Relaxed point defects in KAgLa2Te4 (P21/c)

Each is one defect in a periodic cell, named by the atoms that it adds and removes. Nearby atoms may have rearranged, and its site needn't be the most stable one. Unless it was free, the lattice is the bulk crystal's, which may come from another functional.

One interstitial Ag atom (Ag9K8La16Te32, charge +1), relaxed in r2SCAN:
65
Lattice="1.3559 9.3718 -8.0039 1.3559 -9.3718 -8.0039 -15.6794 0 0.0198" pbc="T T T"
La -1.229 -1.169 -14.63
K -5.494 1.168 -14.006
La -9.791 -1.183 -13.369
Te 0.284 -3.505 -12.992
Te 0.346 1.14 -12.997
Ag -12.582 -3.514 -12.467
Te -3.443 -1.184 -12.259
Te -3.437 3.521 -12.288
Te -8.217 -3.52 -11.732
Te -8.215 1.164 -11.737
Ag 0.934 3.463 -11.526
Te -12.014 -1.155 -11.017
Te -11.95 3.498 -11.003
La -1.946 -3.541 -10.664
La -1.903 1.199 -10.663
La -1.928 5.829 -10.603
K -6.173 -5.859 -10.003
K -6.183 -1.181 -9.996
K -6.178 3.512 -9.999
La -10.433 -3.497 -9.392
La -10.43 1.152 -9.369
La -10.474 5.881 -9.357
Te -0.301 -5.881 -9.006
Te -0.367 -1.181 -9.018
Te -0.324 3.511 -9.004
Te -0.389 8.179 -9.015
Ag -13.188 -1.146 -8.47
Ag -13.258 8.211 -8.451
Te -4.11 -8.213 -8.292
Te -4.111 1.155 -8.294
Te -4.11 5.856 -8.257
Te -4.105 -3.513 -8.247
Te -8.901 -5.853 -7.739
Te -8.913 -1.171 -7.709
Te -8.914 3.508 -7.745
Te -8.908 8.212 -7.71
Ag 0.268 -8.25 -7.51
Ag 0.17 -3.534 -7.541
Ag 0.254 1.188 -7.512
Te -12.622 -8.174 -6.989
Te -12.659 -3.529 -6.996
Te -12.629 1.189 -6.993
Te -12.702 5.846 -7.007
La -2.573 -5.898 -6.625
La -2.611 -1.141 -6.623
La -2.542 3.487 -6.634
K -6.865 -3.511 -5.99
K -6.853 1.167 -6.004
K -6.861 5.853 -6.013
La -11.118 3.538 -5.373
La -11.075 -5.869 -5.345
La -11.127 -1.151 -5.332
Te -1.042 -3.505 -4.977
Te -1 1.136 -4.986
Ag -13.865 -3.494 -4.408
Te -4.79 -1.189 -4.25
Te -4.796 3.504 -4.29
Te -9.595 -3.517 -3.713
Te -9.582 1.194 -3.742
Ag -0.403 3.504 -3.573
Te -13.378 -1.131 -2.996
Te -13.3 3.51 -2.992
La -3.253 1.152 -2.66
K -7.547 -1.173 -1.998
La -11.781 1.164 -1.363

One interstitial La atom (Ag8K8La17Te32, charge +3), relaxed in r2SCAN:
65
Lattice="1.3559 9.3718 -8.0039 1.3559 -9.3718 -8.0039 -15.6794 0 0.0198" pbc="T T T"
La -1.156 -1.126 -14.619
K -5.454 1.146 -14.002
La -9.763 -1.259 -13.424
Te 0.332 -3.497 -13.011
Te 0.406 1.208 -13.002
Ag -12.542 -3.621 -12.511
Te -3.384 3.556 -12.302
Te -3.34 -1.15 -12.24
Te -8.198 1.1 -11.777
Te -8.221 -3.576 -11.729
Ag 0.991 3.536 -11.539
Te -11.971 -1.231 -11.107
Te -11.906 3.306 -10.922
La -1.861 -3.529 -10.655
La -1.83 1.264 -10.684
La -1.978 5.924 -10.615
K -6.127 -1.194 -10.095
K -6.149 -5.877 -10.005
K -6.136 3.498 -10.024
La -10.457 -3.582 -9.425
La -10.329 1.019 -9.405
La -10.371 5.716 -9.303
Te -0.319 3.716 -9.052
Te -0.289 -5.812 -9.002
Te -0.37 -1.093 -8.818
Ag -13.173 -1.289 -8.687
Ag -13.25 8.105 -8.453
Te -4.131 1.24 -8.364
Te -4.104 -8.212 -8.274
Te -4.13 -3.542 -8.319
Te -4.127 5.938 -8.255
Te -8.791 -1.273 -7.78
Te -8.92 -5.9 -7.74
Te -8.87 3.384 -7.73
Te -8.888 8.146 -7.739
Ag 0.252 -8.165 -7.553
Ag 0.257 1.495 -7.635
Te -12.619 -8.257 -7.044
Te -12.618 1 -6.975
Te -12.675 5.74 -7.048
Te -12.688 -3.47 -6.882
La -2.547 -5.893 -6.684
La -2.942 -1.127 -6.716
La -2.603 3.614 -6.7
K -6.828 -3.604 -6.011
K -6.816 1.195 -6.01
K -6.823 5.858 -5.984
La 0.943 -1.109 -5.813
La -11.098 -5.97 -5.358
La -11.076 3.494 -5.365
La -10.748 -1.264 -5.305
Te -1.083 1.21 -5.08
Te -1.103 -3.431 -5.032
Ag -14.003 -3.838 -4.273
Te -4.749 3.543 -4.287
Te -4.874 -1.131 -4.231
Te -9.518 -3.653 -3.688
Te -9.516 1.179 -3.715
Ag -0.406 3.556 -3.52
Te -13.251 -1.323 -3.006
Te -13.297 3.399 -3.027
La -3.26 1.225 -2.583
K -7.54 -1.186 -1.953
La -11.737 1.135 -1.341
Te -1.705 -1.14 -1.044

One interstitial La atom (Ag8K8La17Te32, charge +2, atomic moments summing to 0.5 μB), loosely relaxed in r2SCAN:
65
Lattice="1.3559 9.3718 -8.0039 1.3559 -9.3718 -8.0039 -15.6794 0 0.0198" pbc="T T T"
Te -11.256 1.116 -15.027
La -1.181 -1.126 -14.632
K -5.449 1.146 -14.009
La -9.752 -1.264 -13.425
Te 0.324 -3.469 -13.012
Te 0.391 1.186 -13.006
Ag -12.552 -3.625 -12.501
Te -3.402 3.55 -12.312
Te -3.363 -1.151 -12.247
Te -8.184 1.099 -11.77
Te -8.213 -3.578 -11.726
Ag 0.984 3.51 -11.542
Te -11.952 -1.235 -11.106
Te -11.902 3.309 -10.925
La -1.849 1.266 -10.679
La -1.872 -3.514 -10.644
La -1.978 5.921 -10.63
K -6.121 -1.198 -10.051
K -6.146 -5.873 -10.003
K -6.138 3.498 -10.021
La -10.444 -3.581 -9.406
La -10.328 1.021 -9.388
La -10.383 5.724 -9.314
Te -0.33 3.71 -9.054
Te -0.293 -5.806 -8.995
Te -0.336 -1.077 -8.911
Ag -13.153 -1.298 -8.679
Ag -13.244 8.105 -8.433
Te -4.098 -8.2 -8.285
Te -4.118 -3.526 -8.305
Te -4.114 1.233 -8.339
Te -4.13 5.925 -8.26
Te -8.817 -1.272 -7.75
Te -8.909 -5.905 -7.735
Te -8.866 3.396 -7.727
Te -8.882 8.14 -7.744
Ag 0.257 -8.167 -7.55
Ag 0.237 1.481 -7.641
Te -12.629 1.044 -7.024
Te -12.671 5.735 -7.033
Te -12.71 -3.525 -6.923
La -2.551 -5.878 -6.677
La -2.769 -1.128 -6.681
La -2.588 3.606 -6.693
K -6.827 -3.573 -6.005
K -6.813 1.173 -6.006
K -6.825 5.854 -5.986
La 0.922 -1.126 -5.842
La -11.087 -5.956 -5.354
La -11.078 3.481 -5.363
La -10.91 -1.251 -5.325
Te -1.046 1.255 -5.056
Te -1.098 -3.483 -5.005
Ag -13.986 -3.843 -4.295
Te -4.753 3.549 -4.288
Te -4.849 -1.13 -4.243
Te -9.535 -3.631 -3.7
Te -9.531 1.159 -3.718
Ag -0.414 3.586 -3.52
Te -13.288 -1.317 -2.976
Te -13.297 3.403 -3.012
La -3.243 1.221 -2.608
K -7.535 -1.185 -1.977
La -11.743 1.124 -1.342
Te -1.708 -1.144 -1.036

Te in place of one K atom (Ag8K7La16Te33, charge +1), relaxed in r2SCAN:
64
Lattice="1.3559 9.3718 -8.0039 1.3559 -9.3718 -8.0039 -15.6794 0 0.0198" pbc="T T T"
La -1.192 -1.187 -14.56
La -9.882 -1.133 -13.249
Te 0.332 -3.528 -12.979
Te 0.399 1.168 -12.97
Ag -12.569 -3.524 -12.455
Te -3.376 3.525 -12.273
Te -3.371 -1.182 -12.237
Te -8.253 -3.498 -11.694
Te -8.27 1.164 -11.711
Ag 0.893 3.535 -11.521
Te -12.07 -1.172 -10.929
Te -11.989 3.483 -10.898
La -1.88 -3.523 -10.602
La -1.86 1.191 -10.641
La -1.893 5.834 -10.599
K -6.116 -5.817 -10.089
K -6.12 -1.132 -10.053
K -6.111 3.464 -10.051
La -10.483 -3.464 -9.388
La -10.481 5.818 -9.376
La -10.389 1.136 -9.291
Te -0.316 -5.857 -8.966
Te -0.358 -1.178 -8.97
Te -0.288 3.538 -8.963
Te -0.38 8.201 -8.97
Ag -13.247 8.208 -8.471
Ag -13.265 -1.219 -8.366
Te -4.082 1.17 -8.276
Te -4.099 -8.2 -8.219
Te -4.097 -3.513 -8.241
Te -4.096 5.873 -8.232
Te -8.871 -1.225 -7.704
Te -8.877 3.537 -7.733
Te -8.868 -5.875 -7.596
Te -8.89 8.184 -7.555
Te -7.153 -8.215 -7.531
Ag 0.243 -8.202 -7.508
Ag 0.247 1.188 -7.515
Te -12.575 -8.174 -7.053
Te -12.642 -3.599 -6.983
Te -12.643 5.887 -6.98
Te -12.617 1.158 -6.949
La -2.517 -5.831 -6.577
La -2.578 -1.149 -6.629
La -2.529 3.497 -6.638
K -6.792 1.17 -6.016
K -6.769 -3.532 -5.932
K -6.77 5.864 -5.925
La -11.11 -1.222 -5.358
La -11.091 3.534 -5.371
La -11.182 -5.904 -5.242
Te -1.028 -3.471 -4.969
Te -0.967 1.153 -4.969
Ag -13.925 -3.561 -4.449
Te -4.743 3.513 -4.271
Te -4.758 -1.169 -4.238
Te -9.563 1.167 -3.781
Te -9.594 -3.557 -3.678
Ag -0.42 3.498 -3.492
Te -13.336 -1.181 -2.992
Te -13.273 3.493 -2.969
La -3.179 1.182 -2.657
K -7.489 -1.224 -2.074
La -11.742 1.132 -1.433

Te in place of one K atom (Ag8K7La16Te33, charge +3), relaxed in r2SCAN:
64
Lattice="1.3559 9.3718 -8.0039 1.3559 -9.3718 -8.0039 -15.6794 0 0.0198" pbc="T T T"
La -1.246 -1.171 -14.627
Te -5.452 1.094 -14.054
La -9.755 -1.165 -13.314
Te 0.26 -3.462 -12.954
Te 0.336 1.136 -13.007
Ag -12.592 -3.504 -12.456
Te -3.755 -0.878 -12.471
Te -3.552 3.428 -12.376
Te -8.002 1.192 -11.864
Te -8.215 -3.516 -11.711
Ag 0.922 3.499 -11.572
Te -11.948 -1.175 -10.973
Te -11.935 3.413 -11.043
Te -11.919 -5.839 -10.947
La -1.875 -3.657 -10.552
La -1.888 1.23 -10.636
La -1.932 5.839 -10.641
K -6.165 -5.834 -10.067
K -6.145 3.531 -9.967
K -6.183 -1.179 -9.932
La -10.398 -3.48 -9.352
La -10.54 5.708 -9.428
La -10.349 1.125 -9.341
Te -0.398 -1.186 -9.103
Te -0.34 -5.923 -9.009
Te -0.307 3.539 -9.032
Te -0.44 8.183 -8.997
Ag -13.279 -1.192 -8.464
Ag -13.273 8.217 -8.441
Te -4.089 -3.518 -8.267
Te -4.077 1.179 -8.276
Te -4.099 5.871 -8.252
Te -4.527 -8.193 -7.999
Te -8.883 -1.183 -7.678
Te -8.901 3.515 -7.747
Te -8.7 -6.043 -7.614
Ag 0.316 1.149 -7.641
Ag 0.257 -8.256 -7.503
Te -8.529 8.528 -7.461
Te -12.598 -8.191 -6.987
Te -12.662 -3.553 -7.023
Te -12.58 1.174 -7.046
Te -12.634 5.893 -6.976
La -2.55 -1.16 -6.682
La -2.517 3.519 -6.664
La -2.553 -5.863 -6.601
K -6.843 -3.489 -5.975
K -6.825 1.173 -5.993
K -6.834 5.771 -5.986
La -11.074 -5.837 -5.384
La -11.097 3.527 -5.352
La -11.142 -1.198 -5.34
Te -1.071 -3.516 -4.996
Te -0.898 1.171 -5.045
Ag -13.94 -3.563 -4.484
Te -4.748 -1.165 -4.275
Te -4.741 3.488 -4.268
Te -9.61 -3.533 -3.669
Te -9.594 1.169 -3.74
Ag -0.378 3.528 -3.539
Te -13.332 -1.218 -2.94
La -3.089 1.135 -2.813
K -7.511 -1.202 -2.078
La -11.779 1.169 -1.387

Te in place of one K atom (Ag8K7La16Te33, charge -1), relaxed in r2SCAN:
64
Lattice="1.3559 9.3718 -8.0039 1.3559 -9.3718 -8.0039 -15.6794 0 0.0198" pbc="T T T"
Te -5.755 0.238 -15.548
La -1.256 -1.128 -14.633
La -10.015 -1.119 -13.17
Te 0.38 1.167 -13.015
Ag -12.588 -3.597 -12.343
Te -3.37 3.557 -12.287
Te -3.354 -1.181 -12.215
Te -8.312 1.167 -11.707
Te -8.262 -3.462 -11.65
Ag 0.866 3.527 -11.543
Te -12.011 3.433 -11.056
Te -11.849 -5.951 -10.905
Te -12.175 -1.149 -10.882
La -1.871 1.208 -10.672
La -1.867 -3.525 -10.627
La -1.864 5.847 -10.621
K -6.165 -1.114 -10.059
K -6.157 3.462 -10.076
K -6.175 -5.868 -9.917
La -10.602 5.738 -9.421
La -10.517 -3.48 -9.309
La -10.447 1.159 -9.305
Te -0.26 -5.823 -8.994
Te -0.374 -1.156 -9.02
Te -0.299 3.539 -8.98
Te -0.365 8.201 -8.978
Ag -13.234 8.208 -8.427
Te -3.99 -8.127 -8.32
Te -4.082 -3.478 -8.258
Ag -13.3 -1.126 -8.3
Te -4.084 1.188 -8.293
Te -4.085 5.853 -8.268
Te -8.913 -5.641 -7.663
Te -8.896 -1.14 -7.678
Te -8.907 3.515 -7.742
Ag 0.328 -8.184 -7.537
Ag 0.279 1.177 -7.538
Te -9.241 7.837 -7.474
Te -12.526 -8.148 -7.067
Te -12.714 -3.502 -6.928
Te -12.621 1.232 -6.908
Te -12.719 5.86 -6.928
La -2.538 -1.132 -6.651
La -2.513 -5.838 -6.634
La -2.529 3.511 -6.635
K -6.797 -3.516 -5.974
K -6.79 1.204 -6.037
K -6.783 5.954 -5.968
La -11.087 -5.844 -5.36
La -11.13 -1.166 -5.312
La -11.07 3.572 -5.299
Te -1.021 -3.463 -4.988
Te -0.954 1.182 -5.001
Te -1.043 5.873 -5.014
Ag -13.917 -3.435 -4.375
Te -4.699 -1.156 -4.29
Te -4.763 3.532 -4.281
Te -9.482 1.193 -3.798
Te -9.612 -3.526 -3.656
Ag -0.316 3.53 -3.521
Te -13.267 -1.096 -2.917
La -3.153 1.211 -2.637
K -7.382 -1.294 -2.238
La -11.334 1.115 -1.155

Te in place of one K atom (Ag8K7La16Te33, charge -3), relaxed in r2SCAN:
64
Lattice="1.3559 9.3718 -8.0039 1.3559 -9.3718 -8.0039 -15.6794 0 0.0198" pbc="T T T"
Te -11.265 1.151 -14.992
La -1.672 -0.941 -14.565
Te -3.903 1.226 -13.73
La -9.755 -1.185 -13.364
Te 0.289 1.114 -12.9
Ag -12.66 -3.548 -12.46
Te -3.5 -1.646 -11.968
Te -3.468 4.079 -11.984
Te -8.222 -3.533 -11.697
Te -8.264 1.173 -11.747
Ag 0.842 3.524 -11.599
Te -11.997 -1.186 -11
Te -11.964 3.496 -11.006
La -2.301 1.228 -10.926
La -1.756 -3.678 -10.536
La -1.658 6.019 -10.527
K -6.126 -5.847 -9.974
K -6.199 -1.14 -9.997
K -6.181 3.499 -10.026
La -10.473 -3.522 -9.351
La -10.439 1.145 -9.396
La -10.473 5.856 -9.356
Te -0.44 -1.083 -9.165
Te -0.366 3.48 -9.078
Te -3.925 -8.187 -8.851
Te -0.192 -5.85 -8.903
Te -0.368 8.258 -8.724
Ag -13.38 -1.14 -8.483
Ag -13.246 8.148 -8.453
Te -4.181 1.181 -8.269
Te -4.13 -3.522 -8.222
Te -4.115 5.904 -8.246
Te -8.937 -5.854 -7.745
Te -8.914 -1.165 -7.704
Ag 0.305 1.16 -7.672
Te -8.892 3.484 -7.744
Te -8.926 8.16 -7.721
Ag 0.122 -8.099 -7.381
Te -12.683 -3.499 -7.002
Te -12.581 1.186 -6.988
Te -12.658 5.807 -6.974
La -2.537 -1.15 -6.693
La -2.527 3.547 -6.693
La -2.963 -6.049 -6.577
K -6.845 -3.504 -6.012
K -6.82 5.841 -6.001
K -6.769 1.158 -5.936
La -11.106 -5.873 -5.378
La -11.15 -1.187 -5.354
La -11.077 3.518 -5.354
Te -1.071 -3.558 -5.13
Te -0.843 1.205 -5.143
Te -1.086 5.913 -5.053
Ag -14.006 -3.528 -4.475
Te -4.645 -1.114 -4.296
Te -4.676 3.46 -4.32
Te -9.601 -3.522 -3.716
Te -9.561 1.156 -3.73
Ag -0.411 3.586 -3.55
Te -13.359 -1.177 -2.994
Te -13.264 3.476 -2.994
La -2.89 1.175 -2.706
K -7.468 -1.185 -1.991
La -11.749 1.133 -1.314

Te in place of one K atom (Ag8K7La16Te33, charge +2, atomic moments summing to 0.6 μB), relaxed in r2SCAN:
64
Lattice="1.3559 9.3718 -8.0039 1.3559 -9.3718 -8.0039 -15.6794 0 0.0198" pbc="T T T"
La -1.165 -1.144 -14.609
Te -5.218 0.877 -14.198
La -9.816 -1.209 -13.348
Te 0.355 1.206 -12.969
Te 0.254 -3.452 -12.94
Ag -12.576 -3.535 -12.464
Te -3.685 -0.855 -12.447
Te -3.384 3.595 -12.265
Te -8.103 1.118 -11.843
Te -8.231 -3.537 -11.727
Ag 0.987 3.58 -11.513
Te -11.985 -1.22 -10.957
Te -11.902 3.428 -11.005
La -1.847 1.319 -10.598
La -1.895 5.9 -10.601
La -1.876 -3.645 -10.537
K -6.204 -5.827 -10.054
K -6.213 -1.172 -9.954
K -6.157 3.502 -10.04
La -10.349 1.098 -9.374
La -10.47 5.797 -9.371
La -10.403 -3.545 -9.338
Te -0.419 -1.16 -9.098
Te -0.353 -5.894 -9.008
Te -0.279 3.59 -8.968
Ag -13.229 8.184 -8.45
Ag -13.278 -1.23 -8.441
Te -4.091 -3.496 -8.257
Te -4.086 1.212 -8.282
Te -4.097 5.933 -8.221
Te -4.4 -8.134 -8.025
Te -8.888 3.473 -7.753
Te -8.774 -6.051 -7.685
Te -8.883 -1.217 -7.686
Te -8.894 8.188 -7.693
Ag 0.322 1.166 -7.625
Ag 0.249 -8.197 -7.471
Te -12.631 -8.199 -7
Te -12.673 -3.591 -7.015
Te -12.591 1.145 -7.038
Te -12.705 5.825 -7.006
La -2.571 -1.125 -6.679
La -2.547 3.556 -6.656
La -2.487 -5.762 -6.53
K -6.857 -3.564 -5.987
K -6.853 1.161 -6.003
K -6.884 5.815 -6.022
La -11.052 -5.886 -5.375
La -11.141 -1.225 -5.353
La -11.103 3.505 -5.382
Te -1.029 -3.417 -4.955
Te -0.935 1.196 -5.045
Ag -13.886 -3.591 -4.463
Te -4.762 -1.138 -4.262
Te -4.769 3.517 -4.255
Te -9.586 -3.55 -3.705
Te -9.596 1.155 -3.75
Ag -0.375 3.539 -3.535
Te -13.37 -1.222 -2.992
Te -13.291 3.491 -2.982
La -3.108 1.161 -2.804
K -7.563 -1.194 -2.028
La -11.801 1.113 -1.392
Te -1.762 -1.113 -0.979

Te in place of one K atom (Ag8K7La16Te33, charge -2, atomic moments summing to 0.6 μB), relaxed in r2SCAN:
64
Lattice="1.3559 9.3718 -8.0039 1.3559 -9.3718 -8.0039 -15.6794 0 0.0198" pbc="T T T"
Te -11.256 1.156 -14.998
La -1.545 -0.982 -14.566
La -9.75 -1.184 -13.36
Te -3.949 1.33 -13.412
Te 0.326 1.123 -12.925
Ag -12.644 -3.543 -12.459
Te -3.482 -1.621 -12.098
Te -3.454 4.067 -12.088
Te -8.267 1.177 -11.752
Te -8.222 -3.536 -11.7
Ag 0.861 3.521 -11.58
Te -12.009 -1.181 -11.007
Te -11.967 3.509 -11.011
La -2.16 1.222 -10.82
La -1.784 -3.659 -10.558
La -1.678 6.007 -10.531
K -6.147 -5.865 -9.987
K -6.19 -1.138 -10.034
K -6.181 3.488 -10.049
La -10.477 -3.517 -9.353
La -10.447 1.153 -9.404
La -10.472 5.864 -9.358
Te -0.432 -1.112 -9.132
Te -0.361 3.483 -9.058
Te -0.246 -5.86 -8.927
Te -0.368 8.251 -8.777
Te -3.977 -8.225 -8.714
Ag -13.343 -1.146 -8.476
Ag -13.232 8.156 -8.456
Te -4.159 1.176 -8.281
Te -4.097 5.905 -8.264
Te -4.12 -3.539 -8.24
Te -8.932 -5.85 -7.752
Te -8.901 3.486 -7.751
Te -8.92 -1.156 -7.72
Te -8.917 8.168 -7.723
Ag 0.295 1.149 -7.643
Ag 0.197 -8.113 -7.408
Te -12.691 -3.505 -7.005
Te -12.597 1.188 -6.992
Te -12.668 5.817 -6.979
La -2.551 -1.163 -6.677
La -2.539 3.543 -6.678
La -2.86 -6.027 -6.582
K -6.88 -3.472 -6.049
K -6.794 1.154 -5.962
K -6.858 5.808 -6.036
La -11.1 -5.863 -5.378
La -11.154 -1.188 -5.36
La -11.087 3.525 -5.36
Te -1.072 -3.569 -5.122
Te -0.891 1.191 -5.113
Te -1.085 5.91 -5.051
Ag -13.993 -3.514 -4.473
Te -4.682 -1.136 -4.285
Te -4.713 3.459 -4.311
Te -9.599 -3.517 -3.719
Te -9.564 1.162 -3.747
Ag -0.415 3.57 -3.554
Te -13.365 -1.165 -2.999
Te -13.283 3.48 -2.994
La -2.986 1.176 -2.704
K -7.503 -1.192 -2.008
La -11.741 1.139 -1.328

Te in place of one Ag atom (Ag7K8La16Te33, charge +3), loosely relaxed in r2SCAN:
64
Lattice="1.3559 9.3718 -8.0039 1.3559 -9.3718 -8.0039 -15.6794 0 0.0198" pbc="T T T"
La -1.322 -1.151 -14.51
K -5.455 1.148 -14.018
La -9.686 -1.188 -13.245
Te 0.317 -3.469 -13.015
Te 0.403 1.124 -12.994
Ag -12.617 -3.543 -12.401
Te -3.434 3.449 -12.335
Te -3.46 -1.177 -12.201
Te -8.205 -3.545 -11.709
Te -8.215 1.201 -11.742
Ag 0.939 3.493 -11.565
Te -12.006 -1.166 -11.024
Te -11.916 3.534 -11.007
La -1.959 5.698 -10.717
La -1.865 -3.506 -10.603
La -1.828 1.17 -10.613
K -6.096 -5.847 -9.979
K -6.128 -1.173 -9.968
K -6.105 3.501 -9.986
La -10.462 -3.51 -9.369
La -10.447 1.158 -9.378
La -10.338 5.806 -9.36
Te -0.265 -5.84 -9.016
Te -0.336 -1.183 -8.985
Te -0.262 3.546 -9.013
Ag -13.237 -1.166 -8.463
Te -13.429 8.165 -8.479
Te -4.048 -8.218 -8.299
Te -4.062 1.174 -8.277
Te -4.056 5.885 -8.264
Te -4.061 -3.506 -8.242
Te -8.874 -5.846 -7.717
Te -8.867 -1.167 -7.735
Te -8.883 3.49 -7.732
Te -8.943 8.208 -7.722
Ag 0.223 -8.153 -7.526
Ag 0.248 1.187 -7.541
Te -12.648 -8.146 -6.967
Te -12.671 -3.527 -6.992
Te -12.614 1.179 -6.963
Te -12.768 5.769 -7.004
La -2.506 -5.878 -6.652
La -2.492 3.515 -6.661
La -2.537 -1.146 -6.624
K -6.781 -3.497 -6.003
K -6.773 1.161 -6.007
K -6.823 5.882 -6.015
La -11.041 -1.186 -5.467
La -11.019 -5.743 -5.305
La -11.007 3.427 -5.307
Te -1.049 -3.508 -4.982
Te -0.959 1.173 -4.983
Ag -13.956 -3.543 -4.5
Te -4.781 3.595 -4.333
Te -4.732 -1.183 -4.221
Te -9.52 -3.473 -3.695
Te -9.529 1.127 -3.718
Ag -0.42 3.54 -3.563
Te -13.455 -1.153 -3.024
Te -13.273 3.464 -3.011
La -3.273 1.323 -2.749
K -7.453 -1.169 -1.949
La -11.672 1.234 -1.344
Te -1.885 -1.162 -1.038

Te in place of one Ag atom (Ag7K8La16Te33, charge +1), relaxed in r2SCAN:
64
Lattice="1.3559 9.3718 -8.0039 1.3559 -9.3718 -8.0039 -15.6794 0 0.0198" pbc="T T T"
La -1.291 -1.12 -14.646
K -5.424 1.209 -13.955
La -9.677 -1.223 -13.36
Te 0.285 -3.471 -13.021
Te 0.358 1.176 -12.995
Ag -12.657 -3.621 -12.344
Te -3.424 3.544 -12.283
Te -3.442 -1.156 -12.239
Te -8.244 1.157 -11.758
Te -8.21 -3.539 -11.729
Ag 0.929 3.529 -11.547
Te -11.966 -1.199 -11.05
Te -11.906 3.574 -10.963
La -1.905 -3.507 -10.639
La -1.853 1.207 -10.644
La -1.932 5.877 -10.621
K -6.113 -5.826 -9.987
K -6.125 -1.165 -10.003
K -6.119 3.491 -9.99
La -10.448 -3.538 -9.375
La -10.458 1.153 -9.386
La -10.336 5.896 -9.301
Te -0.324 -5.799 -9.02
Te -0.348 -1.163 -9.009
Te -0.303 3.554 -9.004
Ag -13.235 -1.188 -8.498
Te -12.77 8.1 -8.352
Te -4.141 -8.138 -8.276
Te -4.094 -3.473 -8.261
Te -4.086 1.176 -8.3
Te -4.131 5.847 -8.247
Te -8.871 -1.175 -7.767
Te -8.884 -5.873 -7.711
Te -8.897 3.486 -7.744
Te -8.726 8.2 -7.66
Ag 0.05 -8.165 -7.584
Ag 0.232 1.2 -7.54
Te -12.761 -8.079 -6.991
Te -12.653 -3.546 -7.01
Te -12.613 1.14 -6.967
Te -12.781 5.563 -6.936
La -2.552 -5.835 -6.642
La -2.558 -1.128 -6.633
La -2.535 3.514 -6.648
K -6.792 -3.507 -6.01
K -6.781 1.176 -6.025
K -6.789 5.834 -5.972
La -11.027 -1.209 -5.435
La -11.04 -5.78 -5.305
La -11.017 3.411 -5.291
Te -1.064 -3.48 -4.989
Te -0.987 1.186 -4.989
Ag -13.959 -3.548 -4.524
Te -4.795 -1.162 -4.306
Te -4.793 3.551 -4.307
Te -9.528 -3.499 -3.687
Te -9.509 1.105 -3.704
Ag -0.411 3.551 -3.549
Te -13.402 -1.099 -3.177
Te -13.251 3.405 -2.952
La -3.281 1.218 -2.662
K -7.411 -1.173 -1.98
La -11.644 1.129 -1.305
Te -1.946 -1.119 -1.024

Te in place of one Ag atom (Ag7K8La16Te33, charge +2, atomic moments summing to 0.6 μB), loosely relaxed in r2SCAN:
64
Lattice="1.3559 9.3718 -8.0039 1.3559 -9.3718 -8.0039 -15.6794 0 0.0198" pbc="T T T"
La -1.314 -1.139 -14.513
K -5.474 1.155 -14.014
La -9.796 -1.156 -13.316
Te 0.301 -3.464 -13.013
Te 0.378 1.143 -12.979
Ag -12.652 -3.541 -12.32
Te -3.424 3.486 -12.317
Te -3.455 -1.162 -12.21
Te -8.217 -3.508 -11.744
Te -8.233 1.169 -11.745
Ag 0.921 3.5 -11.546
Te -12.026 -1.152 -10.995
Te -11.938 3.554 -11.003
La -1.95 5.76 -10.686
La -1.876 -3.489 -10.598
La -1.839 1.192 -10.612
K -6.111 -5.827 -9.985
K -6.139 -1.168 -10
K -6.115 3.483 -9.997
La -10.432 -3.507 -9.384
La -10.45 1.164 -9.387
La -10.328 5.792 -9.398
Te -0.283 -5.81 -9.015
Te -0.345 -1.161 -8.98
Te -0.274 3.559 -8.994
Te -13.459 7.66 -8.769
Ag -13.234 -1.157 -8.433
Te -4.047 -8.21 -8.297
Te -4.074 1.177 -8.272
Te -4.069 -3.49 -8.237
Te -4.074 5.883 -8.25
Te -8.842 -1.15 -7.767
Te -8.85 -5.845 -7.728
Te -8.884 3.497 -7.744
Te -8.964 8.179 -7.714
Ag 0.261 -8.092 -7.486
Ag 0.283 1.2 -7.531
Te -12.629 -8.118 -6.964
Te -12.644 -3.532 -7.028
Te -12.589 1.166 -6.938
Te -12.722 5.664 -6.879
La -2.509 3.521 -6.654
La -2.504 -5.858 -6.639
La -2.541 -1.138 -6.616
K -6.783 -3.495 -6.003
K -6.782 1.179 -5.998
K -6.842 5.885 -6.01
La -10.999 -1.214 -5.46
La -11.054 -5.815 -5.356
La -10.97 3.411 -5.266
Te -1.031 -3.487 -4.961
Te -0.958 1.19 -4.985
Ag -13.894 -3.49 -4.519
Te -4.781 3.598 -4.315
Te -4.742 -1.159 -4.228
Te -9.517 -3.501 -3.697
Te -9.507 1.109 -3.68
Ag -0.389 3.557 -3.548
Te -13.36 -1.061 -3.148
Te -13.261 3.467 -2.99
La -3.256 1.325 -2.733
K -7.466 -1.184 -1.944
La -11.731 1.214 -1.294
Te -1.889 -1.101 -0.993
